Relaxed surfaces of SrCu3CeGd11O24 (P-1)

Miller indices refer to the conventional cell with roughly a = 7.2 Å, b = 11.2 Å, c = 7.1 Å, alpha = 90.0°, beta = 102.6°, gamma = 91.0°. A slab's termination, or an adsorbate's site, needn't be the most stable one. Unless it was free, the lattice is the bulk crystal's, which may come from another functional.

A (1-10) slab (2 Ce, 6 Cu, 22 Gd, 48 O and 2 Sr atoms, net moment 14 μB), relaxed in r2SCAN with the first 38 atoms held:
80
Lattice="7.0783 0 0 1.6168 13.1122 0 0 0 26.5842" pbc="T T F"
O 7.266 11.621 10.906
O 6.559 5.042 10.973
O 2.603 7.414 11.211
O 1.853 1.29 11.312
Gd 4.028 0.035 11.476
Gd 4.869 6.4 11.46
Cu 2.735 2.894 11.746
Gd 6.274 2.894 11.746
Sr 3.543 9.45 11.746
Ce 7.082 9.45 11.746
Gd 1.441 5.754 12.016
Gd 2.217 12.501 12.032
O 3.616 4.499 12.18
O 4.484 11.486 12.281
O 5.988 0.747 12.519
O 6.898 7.28 12.587
O 1.264 3.501 12.682
O 1.703 10.406 12.786
O 4.218 6.976 13.799
O 3.432 0.485 13.884
O 6.394 9.756 13.909
O 5.759 3.243 13.974
O 2.664 12.555 14.332
Gd 4.112 4.671 14.507
O 1.943 5.918 14.469
Gd 4.818 11.372 14.52
Cu 1.928 1.063 14.75
Gd 5.467 1.063 14.75
Cu 2.737 7.62 14.75
Gd 6.276 7.62 14.75
Gd 0.655 3.867 14.981
O 3.531 9.321 15.032
Gd 1.362 10.568 14.994
O 2.81 2.684 15.169
O 6.793 11.996 15.527
O 0.425 1.642 15.617
O 6.157 5.483 15.591
O 1.255 8.263 15.702
O 5.005 3.972 7.863
O 6.54 0.378 8.084
O 7.353 6.948 8.059
O 5.842 10.619 8.053
O 2.728 2.909 8.388
Gd 4.887 1.873 8.586
Gd 5.784 8.448 8.578
Cu 3.498 4.589 8.7
Gd 6.862 4.884 8.783
O 3.608 9.511 8.787
Gd 7.822 11.437 8.81
Cu 4.347 11.26 8.894
Gd 1.389 1.2 9.017
Gd 2.243 7.55 9.012
O 4.411 6.262 9.085
O 5.132 12.998 9.097
O 1.974 5.248 9.512
O 6.819 2.636 9.561
O 7.801 9.193 9.627
O 2.842 11.935 9.766
O 5.414 8.448 10.73
O 4.236 2.277 10.835
O 3.811 4.787 16.761
O 4.239 11.732 16.825
O 4.951 1.327 16.939
O 5.647 7.975 16.893
O 0.799 3.99 17.29
Sr 2.032 6.166 17.35
O 1.759 10.839 17.295
Gd 3.33 2.665 17.476
Gd 4.047 9.468 17.49
Gd 6.484 12.179 17.706
Cu 2.747 12.407 17.708
Ce 5.799 5.402 17.778
Gd 6.905 1.998 17.925
O 1.971 0.953 18.037
Gd 7.512 8.768 18.102
O 2.606 8.195 18.408
O 5.272 3.482 18.624
O 5.961 10.229 18.561
O 8.369 13.006 18.627
O 7.153 6.607 18.746

A (011) slab (2 Ce, 6 Cu, 22 Gd, 48 O and 2 Sr atoms, net moment 14.4 μB), relaxed in r2SCAN with the first 33 atoms held:
80
Lattice="7.2189 0 0 1.375 13.1788 0 0 0 26.8909" pbc="T T F"
O 5.43 7.973 11.23
Gd 3.598 9.104 11.85
O 1.859 10.736 11.796
O 5.448 10.734 11.789
Gd 7.234 9.22 11.87
Gd 1.822 5.901 11.996
Ce 5.431 5.901 11.996
Cu 2.509 12.49 11.996
Cu 6.119 12.49 11.996
Gd 3.628 2.582 12.121
Gd 7.264 2.698 12.141
O 1.784 1.066 12.195
O 5.414 1.068 12.203
O 5.432 3.829 12.762
O 7.273 6.981 12.941
O 3.632 6.925 12.976
O 1.828 3.899 13.239
O 1.709 12.645 13.652
O 5.355 12.572 13.656
O 3.511 9.495 14.058
O 7.141 9.517 14.07
O 3.843 1.955 14.527
Gd 5.69 0.644 14.615
O 7.443 2.39 14.618
Gd 2.071 0.692 14.667
Cu 1.031 4.082 14.926
Sr 4.64 4.082 14.926
Gd 1.718 10.671 14.926
Gd 5.328 10.671 14.926
O 1.837 5.773 15.235
Gd 3.591 7.519 15.238
Gd 7.21 7.471 15.185
O 5.438 6.208 15.326
O 1.913 3.19 7.983
O 5.478 3.221 7.986
O 1.455 13.027 8.267
O 5.083 12.998 8.27
O 5.511 5.585 8.536
Gd 7.355 4.146 8.815
Gd 3.646 4.263 8.826
O 1.797 6.234 8.79
Gd 1.913 1.088 8.907
Sr 6.758 7.525 8.93
Gd 5.498 1.071 8.98
Cu 2.56 7.839 9.235
O 3.365 9.539 9.331
O 6.987 9.81 9.311
Gd 1.537 11.189 9.424
Gd 5.14 11.158 9.445
O 3.69 2.221 9.948
O 7.309 2.221 9.961
O 3.316 12.361 10.371
O 6.904 12.397 10.364
O 1.742 7.984 10.93
O 3.604 4.835 11.036
O 7.25 4.879 11.003
O 3.504 11.834 15.804
O 7.115 11.845 15.8
O 1.788 8.643 16.11
O 5.378 8.76 16.17
O 7.403 4.276 16.567
O 2.074 1.246 16.935
O 5.502 1.282 16.902
O 3.841 4.393 17.068
Gd 1.984 5.386 17.624
Gd 5.658 5.526 17.704
O 7.53 7.08 17.755
O 3.962 7.16 17.787
Cu 1.038 8.814 17.759
Cu 4.66 8.867 17.8
Gd 7.398 2.237 17.9
O 1.481 10.518 18.008
Gd 3.371 12.293 17.998
Gd 6.969 12.275 17.992
Ce 3.806 2.292 18.094
O 5.097 10.547 18.098
O 0.165 0.115 18.726
O 1.962 3.468 18.731
O 5.679 3.517 18.739
O 3.793 0.187 18.849

A (001) slab (2 Ce, 6 Cu, 22 Gd, 48 O and 2 Sr atoms, net moment 12.3 μB), relaxed in r2SCAN with the first 32 atoms held:
80
Lattice="7.2189 0 0 -0.2064 11.1969 0 0 0 29.3737" pbc="T T F"
O 0.133 7.024 12.107
O 3.721 6.998 12.108
O 0.261 1.384 12.223
O 3.838 1.354 12.283
O 5.432 9.8 13.72
Gd 3.628 8.403 13.827
Gd 0.045 8.512 13.784
Gd 0.198 2.976 13.879
Gd 3.797 3.044 13.898
O 1.934 4.552 14.102
O 5.507 4.613 14.061
O 1.828 10.111 14.09
O 5.644 1.973 14.66
O 1.784 7.15 14.684
O 5.414 7.156 14.689
O 2.044 1.555 14.81
Cu 1.134 5.551 15.432
Cu 4.744 5.551 15.432
Cu 1.031 11.149 15.432
Sr 4.64 11.149 15.432
O 0.225 9.547 16.055
O 4.073 3.946 16.176
O 0.484 3.952 16.181
O 3.843 9.129 16.205
O 0.44 0.991 16.775
O 0.334 6.55 16.763
O 3.98 6.489 16.804
Gd 5.859 2.699 17.038
Gd 2.071 8.126 16.986
Gd 5.69 8.058 16.967
O 4.055 1.301 17.145
Gd 2.223 2.59 17.081
Sr 5.687 0.023 8.083
O 3.597 1.032 8.08
O 0.137 6.562 8.121
Cu 1.347 5.415 8.81
Cu 6.128 5.415 8.797
Cu 2.322 11.059 8.852
O 1.818 9.391 9.169
O 5.595 3.816 9.368
O 1.97 3.851 9.375
O 5.44 9.531 9.63
O 1.993 6.665 9.946
O 5.399 6.692 9.904
O 1.894 1.069 10.015
O 5.719 1.196 10.043
Gd 3.799 2.586 10.108
Gd 0.057 8.157 10.072
Gd 3.666 8.208 10.155
Gd 0.195 2.666 10.302
O 0.107 9.75 11.749
O 3.722 4.105 11.827
O 3.531 9.724 11.775
Ce 5.457 10.999 11.79
O 0.115 4.154 11.884
Gd 5.514 5.582 12.017
Gd 1.938 5.579 12.06
Gd 2.047 0.047 12.17
O 2.121 9.788 18.636
O 5.53 9.784 18.604
O 2.142 4.145 18.707
O 5.836 4.175 18.7
Gd 0.215 11.051 18.745
Gd 3.967 5.474 18.805
O 2.262 7.032 19.024
O 5.701 7.02 18.998
O 2.051 1.413 19.101
O 6.036 1.433 19.091
Ce 4.035 0.178 19.249
Gd 0.377 5.615 19.19
Gd 5.74 8.599 20.534
Gd 2.298 3.037 20.648
Gd 5.708 3.048 20.634
Gd 1.987 8.605 20.57
O 0.231 9.9 20.724
O 3.994 4.418 20.821
O 4.023 1.531 20.929
O 3.84 9.612 20.95
O 0.395 4.104 20.993
O 0.34 7.113 21.08

A (01-1) slab (2 Ce, 6 Cu, 22 Gd, 48 O and 2 Sr atoms, net moment 13.2 μB), relaxed in r2SCAN with the first 35 atoms held:
80
Lattice="7.2189 0 0 -1.7878 13.1249 0 0 0 27.4469" pbc="T T F"
O 1.934 8.613 11.593
O 0.261 4.93 11.66
O 3.838 4.936 11.727
Gd 3.858 0.045 12.168
Gd 2.028 3.6 12.2
Ce 5.637 3.6 12.2
Gd 0.198 7.155 12.232
Gd 3.797 7.223 12.212
Cu 1.134 10.162 12.2
Cu 4.744 10.162 12.2
Gd -1.529 13.101 12.188
O 0.218 2.264 12.673
O 3.796 2.27 12.74
O 0.334 11.711 12.807
O 3.98 11.682 12.874
O 5.644 6.713 13.423
O 0.484 9.195 13.677
O 4.073 9.188 13.676
O 2.044 6.436 13.771
O 5.638 3.352 14.396
O 0.339 0.142 14.483
O 3.928 0.121 14.497
O 2.034 3.811 14.547
Gd 0.252 2.29 15.127
Cu 1.237 5.4 15.143
Sr 4.847 5.4 15.143
Gd 5.859 8.58 15.065
Gd 0.343 11.962 15.143
Gd 3.953 11.962 15.143
Gd 3.834 2.219 15.221
Gd 2.223 8.51 15.159
O 0.44 6.989 15.739
O -1.453 10.679 15.789
O 2.136 10.657 15.803
O 4.055 7.447 15.89
O 5.519 6.095 8.296
O 1.937 6.015 8.393
O 5.418 12.641 8.453
O 0.102 9.585 8.581
O 3.565 0.041 8.743
O 3.652 9.63 8.667
Gd 5.48 8.314 9.134
Gd 0.076 5.237 9.245
Gd 1.908 8.294 9.21
Sr -0.227 1.709 9.25
Gd 3.796 5.106 9.268
Gd -0.018 11.618 9.264
Cu 2.856 1.511 9.446
Gd 3.66 11.714 9.375
O 2.114 3.151 9.686
O 5.649 3.618 9.907
O 3.712 7.136 10.052
O 0.054 7.204 10.062
O 1.923 0.657 10.731
O 1.777 11.16 10.785
O 5.423 11.155 10.784
O 5.684 0.562 10.907
O 5.487 8.669 11.478
O 5.736 1.591 16.519
O 2.051 1.699 16.504
O 0.481 4.469 16.62
O 4.1 3.9 16.786
O 2.007 8.408 17.494
O 6.042 8.439 17.503
O 0.205 12.232 17.621
O 3.845 12.141 17.69
Gd 0.412 6.79 17.905
Cu 5.034 0.722 18.015
Cu 1.356 0.793 17.979
Gd 5.915 3.541 18.093
Gd 2.392 3.617 18.084
Gd 2.157 10.56 18.111
Gd 5.696 10.597 18.094
Ce 4.016 7.403 18.165
O 5.674 5.78 18.503
O 2.392 5.829 18.598
O 0.593 2.328 18.674
O 4.275 2.166 18.84
O 3.956 9.461 18.967
O 0.322 10.613 19.358
